Relaxed surfaces of As2O3 (R3m)

Miller indices refer to the conventional cell with roughly a = 5.3 Å, c = 11.1 Å. A slab's termination, or an adsorbate's site, needn't be the most stable one. Unless it was free, the lattice is the bulk crystal's, which may come from another functional.

A (11-20) slab (12 As and 18 O atoms), relaxed in r2SCAN+rVV10 with the first 12 atoms held:
30
Lattice="4.7803 0 0 -1.0888 7.0513 0 0 0 29.7702" pbc="T T F"
O 3.293 1.746 12.237
O 0.358 5.272 12.237
As -0.269 1.765 13.561
As 0.599 6.467 13.561
O 3.671 7.034 13.561
O 3.293 1.746 14.885
O 0.358 5.272 14.885
As 3.534 2.941 16.209
O 1.825 3.509 16.209
As 1.577 5.291 16.209
O 3.293 1.746 17.534
O 0.358 5.272 17.533
O 1.65 0.276 7.688
As -0.177 5.72 8.017
As 3.264 0.901 8.097
O 2.932 6.325 8.327
O 0.213 5.401 9.703
O 2.826 1.255 9.788
As 3.4 2.692 10.726
O 1.779 3.484 10.831
As 1.56 5.29 10.895
As 4.495 1.765 18.876
O 3.624 7.01 18.939
As 0.465 6.218 19.044
O -0.108 4.781 19.982
O 3.148 1.875 20.067
O 1.086 2.799 21.444
As 0.33 4.426 21.673
As 2.758 2.194 21.753
O 3.496 3.802 22.082

A (11-20) slab (12 As and 18 O atoms), relaxed in r2SCAN+rVV10 with the first 10 atoms held:
30
Lattice="4.7803 0 0 -1.0888 7.0513 0 0 0 28.4462" pbc="T T F"
As 3.534 2.941 12.237
O 1.825 3.509 12.237
As 1.577 5.291 12.237
O 3.293 1.746 13.561
O 0.358 5.272 13.561
As -0.269 1.765 14.885
As 0.599 6.467 14.885
O 3.671 7.034 14.885
O 3.293 1.746 16.209
O 0.358 5.272 16.209
O 0.944 2.749 6.752
As 2.797 2.686 6.851
As 1.129 4.568 6.875
O 2.998 1.966 8.471
O 0.371 4.836 8.482
O 3.645 7.018 9.345
As 4.459 1.771 9.537
As 0.558 6.344 9.484
O 3.382 1.65 10.977
O 0.284 5.396 10.982
As 1.565 5.279 17.537
O 1.769 3.483 17.603
As 3.392 2.682 17.739
O 2.8 1.264 18.696
O 0.142 5.44 18.655
O 2.894 6.31 20.08
As -0.234 5.756 20.305
As 3.23 0.89 20.391
O 1.618 0.204 20.779
O -0.101 4.488 21.277
